Relaxed point defects in SmPdMg (P-62m)

Each is one defect in a periodic cell, named by the atoms that it adds and removes. Nearby atoms may have rearranged, and its site needn't be the most stable one. Unless it was free, the lattice is the bulk crystal's, which may come from another functional.

One interstitial H atom (HMg6Pd6Sm6, net moment 0.8 μB), relaxed in r2SCAN with the lattice free:
19
Lattice="-3.7852 -6.5561 0 7.5703 0 0 0 0 8.1844" pbc="T T T"
Mg 4.644 -5.001 2.041
Pd -0.051 -4.389 1.957
Pd 3.734 -2.204 2.05
Mg 0.857 -1.592 2.041
Mg 5.703 -0.017 2.041
Sm -0.677 -6.523 4.074
Sm 2.111 -3.864 4.074
Sm -1.586 -2.779 4.074
Pd 7.52 -0.018 4.074
Mg 4.644 -5.001 6.106
Pd 3.734 -2.204 6.098
Mg 0.857 -1.592 6.106
Mg 5.703 -0.017 6.106
Pd -0.051 -4.389 6.191
H -0.051 -4.389 8.166
Sm 2.22 -3.854 8.166
Sm 5.921 -2.69 8.166
Sm 3.063 -0.067 8.166
Pd 7.52 -0.018 8.166
